Relaxed crystal structures

Sc3ZrO (Cm), relaxed in PBEsol:
{"group": "Cm", "cell": {"a": 10.172, "b": 6.42, "c": 5.649, "beta": 90.01}, "sites": [["Sc", "2a", 0, 0, 0], ["Sc", "2a", 0.246, 0, 0.6382], ["Sc", "4b", 0.0017, 0.2469, 0.4649], ["Sc", "4b", 0.2517, 0.2529, 0.1625], ["Zr", "2a", 0.5018, 0, 0.9566], ["Zr", "2a", 0.7528, 0, 0.6501], ["O", "2a", 0.1317, 0, 0.309], ["O", "2a", 0.8715, 0, 0.3114]]}

Sc3Zr (Pm-3m), relaxed in r2SCAN:
{"group": "Pm-3m", "cell": {"a": 4.591}, "sites": [["Zr", "1a", 0, 0, 0], ["Sc", "3c", 0, 0.5, 0.5]]}
